Relaxed point defects in TeHf2N2 (P42/mmc)

Each is one defect in a periodic cell, named by the atoms that it adds and removes. Nearby atoms may have rearranged, and its site needn't be the most stable one. Unless it was free, the lattice is the bulk crystal's, which may come from another functional.

N in place of one Te atom (Hf40N41Te19, charge -1), loosely relaxed in r2SCAN:
100
Lattice="7.8064 3.9032 0 -3.9032 7.8064 0 3.9032 0 25.1373" pbc="T T T"
Te 5.68 3.042 -0.002
Te -0.838 7.693 0.006
Hf -0.035 1.928 1.959
Hf 3.94 1.879 2.203
Hf 0.034 5.89 2.213
Hf 3.794 5.875 2.199
Hf 3.799 9.672 2.219
N 1.944 1.899 2.866
N -1.986 5.828 2.911
N 5.792 5.856 2.862
N -0.006 3.897 2.983
N 7.741 3.859 2.984
N 3.866 3.878 3.075
N 1.923 5.862 3.118
N 1.908 9.696 3.12
N -0.017 7.774 3.245
N 3.849 7.784 3.245
Hf 1.908 3.806 3.837
Hf 5.827 3.948 3.832
Hf -2.03 7.787 3.826
Hf 5.861 7.774 3.824
Hf 1.916 7.778 4.056
Te 1.912 1.899 6.189
Te 5.822 5.846 6.187
Te 5.82 9.723 6.21
Te 1.918 5.759 6.292
Te 1.906 9.795 6.294
Hf 3.88 1.906 8.528
Hf -0.033 5.808 8.526
Hf 3.852 5.805 8.527
Hf 7.77 5.808 8.503
Hf 3.863 9.711 8.527
N -0.036 3.851 9.245
N 7.769 3.86 9.246
N 3.867 3.855 9.258
N -0.032 7.76 9.255
N 3.862 7.756 9.254
N 1.911 1.901 9.503
N 1.914 5.803 9.547
N 5.821 5.809 9.502
N 1.916 9.714 9.549
N 5.819 9.71 9.525
Hf 1.91 3.847 10.244
Hf 5.823 3.865 10.245
Hf -1.989 7.761 10.237
Hf 5.818 7.757 10.236
Hf 1.915 7.759 10.255
Te 3.865 3.867 12.57
Te 7.772 3.871 12.56
Te -0.037 7.769 12.569
Te 3.866 7.772 12.564
Te 7.766 7.772 12.563
Hf 1.916 3.888 14.894
Hf 5.812 3.882 14.886
Hf 9.725 3.899 14.886
Hf 1.913 7.795 14.894
Hf 5.815 7.793 14.877
N 1.918 1.942 15.629
N 5.813 1.938 15.629
N 1.913 5.843 15.606
N 5.816 5.839 15.584
N 5.817 9.75 15.583
N 3.866 3.887 15.888
N 7.768 3.893 15.872
N -0.038 7.8 15.885
N 3.869 7.798 15.878
N 7.765 7.794 15.876
Hf 3.866 1.94 16.63
Hf -0.041 5.845 16.605
Hf 3.868 5.845 16.604
Hf 7.755 5.843 16.603
Hf 3.88 9.751 16.604
Te 5.812 5.797 18.836
Te 5.809 9.823 18.837
Te 5.817 1.931 18.938
Te 1.922 5.848 18.916
Te 9.728 5.884 18.94
Hf 5.811 7.813 21.073
Hf 5.805 3.838 21.294
Hf 1.952 3.902 21.305
Hf 9.724 3.979 21.295
Hf 1.867 7.819 21.306
N 3.879 7.807 21.885
N 7.744 7.818 21.883
N 5.817 5.895 22.01
N 5.806 9.729 22.013
N 3.89 3.928 22.145
N 7.764 3.907 22.056
N -0.072 7.792 22.148
N 1.909 5.86 22.217
N 5.839 1.93 22.266
N 9.687 5.887 22.266
Hf 3.928 5.921 22.916
Hf 7.689 5.909 22.927
Hf 3.933 9.717 22.929
Hf 7.696 9.703 22.916
Hf 3.863 1.956 23.17
N 3.864 1.944 25.133
Te 5.952 4.743 25.134
Te 8.563 7.907 25.132

N in place of one Te atom (Hf40N41Te19, charge -2, atomic moments summing to 0.6 μB), relaxed in r2SCAN:
100
Lattice="7.8064 3.9032 0 -3.9032 7.8064 0 3.9032 0 25.1373" pbc="T T T"
Te 5.709 3.001 -0.002
Te -0.844 7.727 -0.002
Hf -0.036 1.931 1.955
Hf 3.938 1.871 2.176
Hf 0.036 5.889 2.179
Hf 3.795 5.891 2.174
Hf 3.795 9.679 2.179
N 1.944 1.899 2.858
N -1.988 5.832 2.887
N 5.79 5.862 2.856
N -0.003 3.903 2.971
N 3.867 3.881 3.043
N 7.738 3.858 2.971
N 1.922 5.868 3.115
N 1.909 9.699 3.116
N -0.017 7.774 3.236
N 3.848 7.792 3.234
Hf 1.914 3.814 3.814
Hf 5.82 3.949 3.813
Hf -2.027 7.782 3.803
Hf 5.858 7.785 3.801
Hf 1.915 7.784 4.039
Te 1.905 1.911 6.179
Te 5.824 5.85 6.177
Te 5.816 9.728 6.201
Te 1.916 5.758 6.281
Te 1.918 9.799 6.283
Hf 3.879 1.918 8.524
Hf -0.035 5.819 8.522
Hf 3.852 5.817 8.523
Hf 7.769 5.819 8.496
Hf 3.862 9.722 8.522
N -0.038 3.863 9.245
N 7.767 3.872 9.244
N 3.865 3.867 9.259
N -0.034 7.772 9.255
N 3.861 7.769 9.254
N 1.909 1.914 9.502
N 1.913 5.816 9.546
N 5.821 5.821 9.501
N 1.915 9.725 9.547
N 5.817 9.721 9.522
Hf 1.909 3.859 10.24
Hf 5.822 3.876 10.24
Hf -1.992 7.773 10.231
Hf 5.818 7.768 10.233
Hf 1.914 7.771 10.252
Te 3.864 3.872 12.571
Te 7.77 3.874 12.561
Te -0.044 7.774 12.568
Te 3.865 7.775 12.565
Te 7.772 7.774 12.563
Hf 1.915 3.885 14.9
Hf 5.811 3.878 14.891
Hf 9.724 3.896 14.892
Hf 1.911 7.793 14.898
Hf 5.816 7.79 14.88
N 1.917 1.938 15.63
N 5.812 1.934 15.629
N 1.913 5.84 15.608
N 5.815 5.836 15.584
N 5.817 9.745 15.585
N 3.866 3.884 15.887
N 7.768 3.888 15.872
N -0.039 7.796 15.886
N 3.869 7.793 15.876
N 7.764 7.79 15.877
Hf 3.865 1.937 16.634
Hf -0.041 5.84 16.608
Hf 3.867 5.84 16.608
Hf 7.754 5.838 16.608
Hf 3.878 9.745 16.608
Te 5.819 9.82 18.848
Te 1.915 5.846 18.93
Te 5.816 5.779 18.85
Te 5.812 1.929 18.953
Te 9.727 5.868 18.953
Hf 5.814 7.802 21.091
Hf 5.813 3.831 21.317
Hf 1.951 3.9 21.327
Hf 9.719 3.965 21.316
Hf 1.872 7.801 21.329
N 3.882 7.794 21.896
N 7.746 7.81 21.893
N 5.82 5.887 22.014
N 5.807 9.717 22.016
N 7.766 3.898 22.087
N 3.895 3.92 22.159
N 1.911 5.85 22.242
N -0.073 7.779 22.16
N 5.843 1.917 22.275
N 9.689 5.879 22.272
Hf 3.934 5.906 22.95
Hf 7.694 5.909 22.953
Hf 3.934 9.695 22.957
Hf 7.694 9.695 22.951
Hf 3.863 1.946 23.176
N 3.865 1.939 25.134
Te 5.923 4.78 25.13
Te 8.576 7.857 25.13

N in place of one Hf atom (Hf39N41Te20, charge +1), loosely relaxed in r2SCAN:
100
Lattice="7.8064 3.9032 0 -3.9032 7.8064 0 3.9032 0 25.1373" pbc="T T T"
Te 0.243 3.943 0.019
Te 3.21 3.937 0.003
Hf 3.95 9.722 2.223
Hf 3.959 1.956 2.339
Hf 3.986 5.873 2.347
Hf 0.025 5.961 2.405
N 7.254 5.292 2.649
N 2.066 5.934 2.91
N -2.02 6.026 3.025
N 2.123 2.03 3.086
N 2.074 9.752 3.109
N 6.127 5.712 3.161
N 4.027 3.969 3.289
N 7.711 4.113 3.26
N 4.04 7.781 3.27
N 0.071 7.848 3.382
N 0.02 4.267 3.529
Hf 1.959 3.886 3.983
Hf 2.054 7.8 4.033
Hf -1.946 8.013 3.985
Hf 5.943 8.02 4.121
Hf 5.82 3.75 4.213
Te 1.933 2.051 6.299
Te 2 5.852 6.272
Te 5.882 5.934 6.276
Te -1.971 6.01 6.308
Te 1.923 9.675 6.367
Hf 3.89 1.969 8.614
Hf 0.006 5.879 8.583
Hf 3.901 5.878 8.584
Hf 7.802 5.875 8.595
Hf 3.909 9.777 8.609
N 0.001 3.926 9.289
N 3.9 3.927 9.295
N 7.805 3.922 9.301
N -0.004 7.821 9.304
N 3.903 7.823 9.302
N 1.947 1.97 9.58
N 1.951 5.874 9.559
N 5.856 5.874 9.565
N 1.947 9.776 9.589
N 5.857 9.776 9.57
Hf 1.947 3.926 10.289
Hf 5.85 3.923 10.292
Hf -1.955 7.822 10.297
Hf 1.951 7.821 10.294
Hf 5.858 7.823 10.288
Te 3.897 3.901 12.569
Te 7.792 3.902 12.571
Te 0.003 7.804 12.572
Te 3.899 7.803 12.57
Te 7.802 7.806 12.566
Hf 1.943 3.893 14.855
Hf 5.845 3.891 14.856
Hf 9.748 3.894 14.853
Hf 1.942 7.796 14.857
Hf 5.844 7.794 14.852
N 1.942 1.941 15.573
N 5.844 1.94 15.575
N 1.943 5.844 15.573
N 5.844 5.843 15.571
N 5.845 9.747 15.562
N 3.893 3.89 15.848
N 7.797 3.892 15.846
N -0.01 7.795 15.847
N 3.895 7.793 15.847
N 7.796 7.793 15.844
Hf -0.013 5.841 16.545
Hf 7.796 5.841 16.549
Hf 3.896 9.745 16.546
Hf 3.892 1.938 16.552
Hf 3.895 5.84 16.551
Te 5.838 1.914 18.849
Te 1.937 5.809 18.844
Te 5.85 5.786 18.845
Te 9.737 5.838 18.84
Te 5.839 9.721 18.82
Hf 5.821 3.842 21.116
Hf 1.936 3.87 21.105
Hf 9.711 3.856 21.066
Hf 1.933 7.751 21.087
Hf 5.839 7.759 21.069
N 7.78 3.861 21.847
N 7.781 7.743 21.833
N -0.035 7.761 21.798
N 3.886 7.772 21.812
N 3.874 3.85 21.872
N 5.825 9.705 22.019
N 5.82 1.892 22.114
N 1.931 5.822 22.093
N 5.828 5.808 22.08
N 9.734 5.803 22.069
Hf 3.855 1.848 22.809
Hf 3.892 5.81 22.8
Hf 7.786 5.826 22.779
Hf 3.882 9.68 22.781
Hf 7.757 9.745 22.767
Te 11.072 3.664 25.026
Te 8.575 7.726 25.13
Te 3.996 7.875 25.119

N in place of one Hf atom (Hf39N41Te20, charge -1), loosely relaxed in r2SCAN:
100
Lattice="7.8064 3.9032 0 -3.9032 7.8064 0 3.9032 0 25.1373" pbc="T T T"
Te 3.964 3.919 0.024
Te 3.954 7.723 0.013
Hf 3.91 9.698 2.181
Hf 3.937 1.933 2.278
Hf 3.949 5.816 2.3
Hf -0.011 5.86 2.311
N 7.221 5.241 2.643
N 2.017 5.866 2.877
N 2.085 1.978 3.048
N -2.055 5.965 3.012
N 6.086 5.651 3.135
N 2.033 9.716 3.077
N 3.976 3.923 3.33
N 7.678 4.069 3.269
N 3.993 7.721 3.26
N 0.03 7.795 3.323
N -0.031 4.203 3.494
Hf 1.914 3.825 3.925
Hf -1.958 7.959 3.931
Hf 1.997 7.727 3.964
Hf 5.889 7.994 4.072
Hf 5.777 3.697 4.187
Te 1.921 1.981 6.289
Te 1.969 5.819 6.267
Te 5.849 5.893 6.282
Te -1.993 5.968 6.314
Te 1.917 9.61 6.363
Hf 3.875 1.947 8.581
Hf -0.011 5.856 8.554
Hf 3.885 5.856 8.554
Hf 7.783 5.853 8.565
Hf 3.892 9.755 8.582
N -0.016 3.905 9.275
N 3.884 3.906 9.279
N 7.788 3.902 9.287
N -0.021 7.801 9.288
N 3.886 7.802 9.287
N 1.933 5.854 9.548
N 1.932 1.951 9.565
N 5.838 5.854 9.559
N 1.93 9.756 9.578
N 5.839 9.756 9.562
Hf 1.931 3.907 10.268
Hf 5.833 3.904 10.273
Hf -1.971 7.804 10.276
Hf 1.934 7.802 10.274
Hf 5.841 7.804 10.27
Te 3.887 3.896 12.571
Te 7.787 3.902 12.572
Te -0.009 7.802 12.572
Te 3.893 7.802 12.57
Te 7.792 7.805 12.568
Hf 1.942 3.902 14.871
Hf 5.845 3.902 14.871
Hf 9.748 3.904 14.871
Hf 1.943 7.807 14.871
Hf 5.845 7.806 14.87
N 1.943 1.951 15.581
N 5.845 1.952 15.581
N 1.943 5.855 15.574
N 5.847 5.854 15.577
N 5.845 9.758 15.576
N 3.894 3.902 15.859
N 7.797 3.903 15.859
N -0.009 7.807 15.859
N 3.895 7.806 15.859
N 7.797 7.806 15.858
Hf 3.894 1.952 16.579
Hf -0.008 5.856 16.576
Hf 3.893 5.855 16.576
Hf 7.795 5.855 16.577
Hf 3.897 9.759 16.577
Te 5.847 1.959 18.847
Te 1.945 5.861 18.838
Te 5.848 5.86 18.845
Te 9.75 5.853 18.845
Te 5.849 9.762 18.842
Hf 1.952 3.894 21.139
Hf 5.858 3.9 21.148
Hf 9.77 3.916 21.143
Hf 1.97 7.821 21.135
Hf 5.86 7.806 21.142
N 3.906 3.895 21.847
N 7.814 3.915 21.841
N 0.016 7.818 21.83
N 3.912 7.84 21.845
N 7.813 7.778 21.84
N 5.858 1.962 22.133
N 1.965 5.856 22.064
N 5.853 5.853 22.106
N 9.778 5.851 22.138
N 5.867 9.769 22.093
Hf 3.903 5.815 22.84
Hf 7.811 5.85 22.832
Hf 3.92 9.75 22.839
Hf 7.826 9.801 22.813
Hf 3.917 1.963 22.896
Te 3.952 4.056 25.086
Te 3.947 7.93 25.109
Te 7.878 11.537 25.059

N in place of one Hf atom (Hf39N41Te20, charge -3), loosely relaxed in r2SCAN:
100
Lattice="7.8064 3.9032 0 -3.9032 7.8064 0 3.9032 0 25.1373" pbc="T T T"
Hf 3.927 9.83 2.248
Hf 3.997 1.938 2.259
Hf 0.043 5.873 2.337
Hf 4.167 5.806 2.371
N 2.112 5.856 2.872
N 2.126 2.002 2.968
N -1.971 5.944 2.957
N 7.729 3.926 3.125
N 6.143 5.805 3.125
N 2.021 9.65 3.062
N 4.029 3.88 3.253
N 0.047 7.78 3.317
N 4.039 7.754 3.275
N 0.058 4.232 3.5
N 7.296 5.174 3.757
Hf -1.972 8.018 3.844
Hf 1.984 3.841 3.859
Hf 2.057 7.708 3.911
Hf 5.961 7.908 4.012
Hf 5.867 3.755 4.128
Te 1.921 1.982 6.298
Te 1.948 5.82 6.301
Te 5.812 9.836 6.308
Te 5.786 5.883 6.369
Te 1.928 9.645 6.353
Hf -0.035 5.861 8.533
Hf 7.752 5.856 8.547
Hf 3.856 1.953 8.552
Hf 3.873 5.863 8.564
Hf 3.882 9.756 8.558
N -0.04 3.909 9.276
N 3.866 3.905 9.293
N 7.77 3.903 9.286
N -0.041 7.81 9.284
N 3.871 7.811 9.309
N 1.912 1.955 9.569
N 1.904 5.859 9.573
N 5.825 5.856 9.605
N 1.915 9.757 9.576
N 5.825 9.762 9.576
Hf 1.909 3.907 10.25
Hf 5.818 3.897 10.262
Hf -1.987 7.811 10.254
Hf 1.911 7.808 10.259
Hf 5.827 7.811 10.265
Te 3.858 3.891 12.576
Te 7.771 3.891 12.576
Te -0.041 7.793 12.574
Te 3.859 7.794 12.58
Te 7.768 7.795 12.575
Hf 1.909 3.881 14.855
Hf 5.811 3.881 14.855
Hf 9.715 3.883 14.856
Hf 1.911 7.787 14.855
Hf 5.809 7.785 14.855
N 1.909 1.93 15.567
N 5.812 1.93 15.566
N 1.909 5.833 15.554
N 5.812 5.832 15.56
N 5.811 9.737 15.558
N -0.043 7.786 15.849
N 7.762 7.784 15.849
N 3.86 3.88 15.85
N 7.763 3.883 15.85
N 3.86 7.786 15.852
Hf 3.86 1.932 16.568
Hf -0.042 5.835 16.563
Hf 3.857 5.834 16.564
Hf 7.759 5.835 16.567
Hf 3.863 9.74 16.567
Te 5.82 1.952 18.825
Te 1.914 5.864 18.809
Te 5.816 5.869 18.818
Te 9.723 5.859 18.826
Te 5.823 9.764 18.818
Hf 1.947 3.905 21.144
Hf 1.96 7.835 21.142
Hf 5.852 7.822 21.149
Hf 5.855 3.915 21.155
Hf 9.762 3.93 21.156
N 3.902 3.909 21.817
N 7.808 3.928 21.829
N 0.01 7.832 21.803
N 3.906 7.846 21.819
N 7.809 7.794 21.819
N 1.963 5.866 22.044
N 5.855 1.974 22.116
N 5.852 5.869 22.088
N 9.772 5.867 22.126
N 5.866 9.78 22.08
Hf 3.921 9.77 22.85
Hf 7.831 9.803 22.829
Hf 3.916 1.975 22.908
Hf 3.904 5.831 22.851
Hf 7.808 5.878 22.86
Te 0.127 7.668 25.011
Te 7.929 3.928 25.109
Te 3.986 4.048 25.063
Te 7.901 7.784 25.113
Te 4.016 7.895 25.064

N in place of one Hf atom (Hf39N41Te20, charge -2, atomic moments summing to 0.6 μB), loosely relaxed in r2SCAN:
100
Lattice="7.8064 3.9032 0 -3.9032 7.8064 0 3.9032 0 25.1373" pbc="T T T"
Hf 3.96 1.934 2.294
Hf 3.9 9.851 2.29
Hf 4.139 5.817 2.414
Hf 0.021 5.891 2.386
N 2.08 5.865 2.901
N 2.092 1.996 2.991
N -1.995 5.952 2.984
N 7.706 3.94 3.138
N 6.11 5.79 3.112
N 1.993 9.655 3.074
N 3.993 3.876 3.258
N 0.02 7.79 3.345
N 4.013 7.763 3.29
N 0.026 4.224 3.508
N 7.264 5.18 3.754
Hf 1.952 3.839 3.898
Hf 2.034 7.721 3.948
Hf -1.996 8.016 3.89
Hf 5.934 7.916 4.044
Hf 5.834 3.761 4.146
Te 1.915 1.989 6.305
Te 1.942 5.824 6.301
Te 5.8 9.844 6.311
Te 5.761 5.891 6.366
Te 1.912 9.647 6.355
Hf -0.042 5.863 8.542
Hf 3.851 1.955 8.563
Hf 3.865 5.866 8.572
Hf 7.744 5.859 8.556
Hf 3.874 9.759 8.568
N -0.045 3.911 9.28
N 3.861 3.907 9.296
N 7.764 3.906 9.29
N -0.046 7.811 9.289
N 3.865 7.813 9.312
N 1.906 1.957 9.57
N 1.898 5.861 9.573
N 5.818 5.859 9.603
N 1.909 9.759 9.579
N 5.819 9.764 9.576
Hf 1.903 3.909 10.256
Hf 5.811 3.901 10.268
Hf -1.994 7.814 10.26
Hf 1.905 7.81 10.266
Hf 5.82 7.814 10.271
Te 3.873 3.898 12.577
Te 7.783 3.899 12.577
Te -0.027 7.802 12.576
Te 3.872 7.803 12.583
Te 7.781 7.805 12.577
Hf 1.932 3.904 14.847
Hf 5.833 3.904 14.846
Hf 9.738 3.906 14.846
Hf 1.933 7.809 14.848
Hf 5.832 7.807 14.846
N 1.933 1.954 15.562
N 5.835 1.954 15.563
N 1.933 5.857 15.557
N 5.835 5.856 15.559
N 5.835 9.76 15.556
N 3.884 3.904 15.846
N 7.787 3.906 15.844
N -0.02 7.809 15.845
N 3.884 7.808 15.849
N 7.786 7.808 15.844
Hf -0.019 5.856 16.549
Hf 3.883 1.953 16.553
Hf 3.883 5.855 16.553
Hf 7.785 5.856 16.551
Hf 3.886 9.761 16.552
Te 5.843 1.943 18.822
Te 1.944 5.849 18.815
Te 5.843 5.851 18.821
Te 9.746 5.861 18.818
Te 5.844 9.746 18.811
Hf 1.972 3.891 21.124
Hf 5.869 3.886 21.13
Hf 9.775 3.901 21.108
Hf 1.984 7.808 21.111
Hf 5.878 7.799 21.114
N 3.921 3.885 21.831
N 7.827 3.901 21.812
N 0.026 7.807 21.78
N 3.931 7.819 21.806
N 7.829 7.777 21.815
N 5.874 1.944 22.106
N 5.871 5.844 22.076
N 9.788 5.84 22.093
N 1.983 5.853 22.054
N 5.881 9.757 22.051
Hf 3.928 5.83 22.824
Hf 7.829 5.85 22.817
Hf 3.936 9.746 22.82
Hf 7.835 9.788 22.798
Hf 3.921 1.921 22.859
Te 7.695 11.556 25.008
Te 7.554 3.924 25.091
Te 3.938 3.998 25.095
Te 8.188 7.762 25.109
Te 4.13 7.857 25.061

Te in place of one N atom (Hf40N39Te21, charge +1), loosely relaxed in r2SCAN:
100
Lattice="7.8064 3.9032 0 -3.9032 7.8064 0 3.9032 0 25.1373" pbc="T T T"
Te 0.273 3.829 0.02
Te -3.686 7.858 0.089
Hf 3.936 1.985 2.089
Hf 3.917 5.903 2.124
Hf 3.968 9.528 2.073
Hf -0.019 5.892 2.181
Hf 0.151 2.073 2.365
N -1.921 5.501 2.618
N 1.931 9.837 2.837
N 5.923 5.844 2.876
N 1.967 5.924 2.895
N 3.826 4.012 3.074
N 2.14 2.085 3.231
N 0.012 7.812 3.205
N 3.899 7.756 3.195
N 0.082 3.909 3.333
Hf 5.605 3.963 3.905
Hf 1.976 7.813 3.89
Hf 5.881 7.785 3.886
Hf 1.979 4.134 4.019
Te 4.308 11.43 4.179
Hf -1.139 8.589 4.664
Te 1.429 9.716 6.078
Te 1.957 6.062 6.244
Te -1.846 5.764 6.32
Te 5.747 5.785 6.307
Te 1.757 2.557 6.588
Hf 3.785 1.948 8.641
Hf -0.078 5.815 8.64
Hf 3.861 5.817 8.614
Hf 3.921 9.723 8.591
Hf 7.69 5.842 8.68
N 7.747 3.862 9.296
N -0.088 7.78 9.316
N 3.856 7.773 9.292
N -0.094 3.888 9.409
N 3.843 3.873 9.374
N 1.903 9.72 9.48
N 1.893 5.824 9.555
N 5.778 5.811 9.637
N 5.767 9.727 9.608
N 1.861 1.934 9.657
Hf 5.794 3.832 10.308
Hf -2.024 7.787 10.335
Hf 1.893 7.787 10.264
Hf 1.88 3.894 10.357
Hf 5.773 7.77 10.356
Te 3.859 3.892 12.601
Te 7.744 3.88 12.582
Te -0.036 7.799 12.568
Te 3.813 7.792 12.576
Te 7.749 7.794 12.618
Hf 1.906 3.888 14.881
Hf 5.805 3.888 14.877
Hf 9.714 3.887 14.865
Hf 1.904 7.79 14.873
Hf 5.813 7.791 14.876
N 1.907 1.934 15.58
N 5.81 1.935 15.584
N 1.906 5.841 15.588
N 5.811 5.839 15.583
N 5.811 9.743 15.577
N 3.859 3.888 15.868
N 7.764 3.886 15.854
N -0.048 7.791 15.853
N 3.859 7.792 15.856
N 7.76 7.791 15.871
Hf 3.857 1.935 16.566
Hf -0.046 5.841 16.567
Hf 3.859 5.842 16.569
Hf 7.762 5.835 16.567
Hf 3.859 9.743 16.563
Te 5.82 1.929 18.845
Te 1.921 5.847 18.85
Te 5.823 5.833 18.837
Te 9.731 5.847 18.839
Te 5.827 9.746 18.834
Hf 1.992 3.893 21.104
Hf 5.866 3.877 21.096
Hf 9.804 3.886 21.088
Hf 1.976 7.791 21.115
Hf 5.886 7.794 21.087
N 7.84 3.878 21.769
N 3.936 7.789 21.818
N 7.843 7.798 21.8
N 3.933 3.89 21.865
N 0.034 7.786 21.867
N 5.881 1.936 22.1
N 1.991 5.843 22.108
N 5.885 5.838 22.071
N 9.807 5.834 22.068
N 5.9 9.74 22.08
Hf 7.848 5.823 22.743
Hf 3.94 1.929 22.833
Hf 3.951 5.848 22.806
Hf 7.848 9.743 22.809
Hf 3.947 9.754 22.773
Te 8.06 3.908 25.015
Te 8.068 7.73 24.979
Te 4.133 7.803 25.071

Te in place of one Hf atom (Hf39N40Te21, charge +2), loosely relaxed in r2SCAN:
100
Lattice="7.8064 3.9032 0 -3.9032 7.8064 0 3.9032 0 25.1373" pbc="T T T"
Te 4.227 3.882 -0.002
Te -0.475 7.849 0.017
Te 3.995 7.766 0.021
Hf -0.007 5.857 2.293
Hf 3.889 9.737 2.317
Hf 3.87 1.919 2.355
Te -0.007 1.971 2.355
Hf 3.91 5.889 2.357
N -1.958 5.847 3.049
N 1.939 5.87 3.033
N 1.936 9.742 3.028
N 1.915 1.955 3.121
N 5.867 5.856 3.114
N -0.011 3.899 3.288
N 3.89 3.903 3.318
N 7.797 3.904 3.279
N -0.025 7.807 3.318
N 3.902 7.8 3.338
Hf 1.934 7.804 4.049
Hf 1.961 3.944 4.078
Hf 5.829 3.868 4.069
Hf -1.952 7.761 4.08
Hf 5.833 7.845 4.09
Te 1.956 1.946 6.305
Te 5.842 5.845 6.306
Te 1.946 5.877 6.304
Te 1.944 9.745 6.298
Te 5.847 9.761 6.315
Hf 3.888 1.954 8.595
Hf -0.004 5.855 8.6
Hf 3.904 5.855 8.597
Hf 7.802 5.853 8.597
Hf 3.895 9.757 8.6
N -0.006 3.903 9.293
N 3.896 3.904 9.295
N 7.802 3.903 9.295
N -0.008 7.808 9.292
N 3.898 7.806 9.295
N 1.945 1.952 9.572
N 1.944 5.856 9.565
N 5.85 5.854 9.57
N 1.945 9.758 9.561
N 5.85 9.758 9.569
Hf 1.943 3.905 10.287
Hf 5.85 3.901 10.285
Hf -1.957 7.806 10.289
Hf 1.941 7.808 10.283
Hf 5.854 7.806 10.287
Te 7.796 3.818 12.564
Te 3.902 3.965 12.565
Te 3.898 7.774 12.563
Te 7.803 7.788 12.566
Te 0.001 7.874 12.564
Hf 1.944 3.905 14.855
Hf 5.853 3.902 14.855
Hf 9.756 3.905 14.853
Hf 1.944 7.809 14.856
Hf 5.856 7.806 14.854
N 1.948 1.952 15.567
N 5.851 1.953 15.569
N 1.946 5.857 15.564
N 5.853 5.855 15.563
N 5.853 9.759 15.562
N 3.899 3.904 15.839
N 7.804 3.904 15.838
N -0.005 7.808 15.84
N 3.901 7.808 15.836
N 7.803 7.807 15.842
Hf 3.899 1.954 16.546
Hf -0.005 5.857 16.544
Hf 3.9 5.856 16.54
Hf 7.803 5.854 16.544
Hf 3.902 9.757 16.543
Te 5.857 1.952 18.824
Te 5.86 5.842 18.813
Te 1.946 5.85 18.823
Te 9.751 5.856 18.833
Te 5.85 9.774 18.821
Hf 5.846 7.803 21.044
Hf 1.955 3.905 21.068
Hf 5.864 3.905 21.065
Hf 9.752 3.914 21.082
Hf 1.947 7.798 21.067
N 3.907 3.899 21.807
N 7.802 3.907 21.837
N 0.001 7.813 21.816
N 3.903 7.815 21.808
N 7.801 7.793 21.79
N 5.854 5.864 22.031
N 5.846 9.755 22.045
N 5.853 1.951 22.062
N 1.954 5.848 22.06
N 9.761 5.861 22.092
Hf 7.793 9.75 22.733
Hf 3.915 1.973 22.776
Hf 3.917 5.846 22.756
Hf 7.801 5.884 22.757
Hf 3.896 9.729 22.754
Te 11.234 3.733 25.025
Te 4.537 4.091 25.025

Te in place of one Hf atom (Hf39N40Te21, charge -2), loosely relaxed in r2SCAN:
100
Lattice="7.8064 3.9032 0 -3.9032 7.8064 0 3.9032 0 25.1373" pbc="T T T"
Te 4.137 3.946 0.004
Te -0.704 2.323 1.86
Hf 0.016 5.873 2.243
Hf 3.911 1.903 2.29
Hf 4.001 5.806 2.366
Hf 3.914 9.757 2.363
N -1.913 5.829 2.981
N 1.992 5.797 2.968
N 1.934 9.649 3.047
N 2.069 1.894 3.117
N -0.039 3.907 3.187
N 3.935 3.861 3.296
N 0.03 7.722 3.257
N 3.952 7.77 3.322
N 5.841 5.747 3.421
N 3.883 11.416 3.548
Hf 1.961 3.77 3.918
Hf 1.955 7.722 3.962
Hf -1.978 7.845 3.971
Hf 5.878 3.744 4.135
Hf 5.862 7.872 4.069
Te 1.915 1.922 6.331
Te 1.934 5.768 6.299
Te 5.851 9.746 6.33
Te 5.826 5.818 6.402
Te 1.929 9.618 6.354
Hf 3.874 1.909 8.578
Hf -0.011 5.811 8.568
Hf 3.892 5.814 8.589
Hf 7.772 5.814 8.595
Hf 3.885 9.712 8.582
N -0.022 3.866 9.31
N 3.884 3.86 9.309
N 7.783 3.858 9.308
N -0.022 7.764 9.297
N 3.884 7.767 9.313
N 1.933 1.912 9.595
N 1.927 5.815 9.586
N 5.833 5.816 9.63
N 1.93 9.715 9.587
N 5.837 9.72 9.58
Hf 1.931 3.865 10.281
Hf 5.832 3.858 10.29
Hf -1.97 7.767 10.278
Hf 1.928 7.766 10.279
Hf 5.837 7.775 10.29
Te 3.878 3.877 12.584
Te 7.794 3.881 12.582
Te -0.02 7.785 12.578
Te 3.879 7.783 12.582
Te 7.79 7.791 12.584
Hf 1.932 3.922 14.857
Hf 5.835 3.922 14.855
Hf 9.738 3.925 14.857
Hf 1.933 7.829 14.854
Hf 5.835 7.827 14.855
N 1.933 1.973 15.566
N 5.835 1.974 15.564
N 1.932 5.878 15.552
N 5.837 5.877 15.555
N 5.835 9.781 15.559
N 3.884 3.926 15.848
N 7.786 3.927 15.847
N -0.019 7.832 15.846
N 3.884 7.832 15.846
N 7.786 7.83 15.849
Hf 3.884 1.977 16.561
Hf -0.017 5.881 16.555
Hf 3.882 5.88 16.554
Hf 7.783 5.88 16.558
Hf 3.886 9.784 16.558
Te 1.933 1.991 18.821
Te 5.839 2.006 18.819
Te 1.932 5.901 18.801
Te 5.843 5.901 18.804
Te 5.843 9.815 18.812
Hf 1.952 3.94 21.103
Hf 5.863 3.952 21.122
Hf 9.755 3.96 21.136
Hf 1.945 7.872 21.105
Hf 5.857 7.868 21.094
N 3.905 3.942 21.782
N 7.807 3.952 21.839
N 7.808 7.838 21.779
N 0.001 7.874 21.808
N 3.903 7.889 21.781
N 1.952 5.911 22.006
N 5.859 5.918 22.026
N 5.859 2.006 22.097
N 9.762 5.905 22.102
N 5.864 9.811 22.065
Hf 3.918 1.997 22.841
Hf 3.905 5.914 22.757
Hf 7.804 5.932 22.83
Hf 3.92 9.806 22.831
Hf 7.821 9.8 22.806
Te 4.323 4.162 24.922
Te 7.884 7.815 25.042
Te 0.15 7.665 25.05
Te 3.977 7.869 25.066
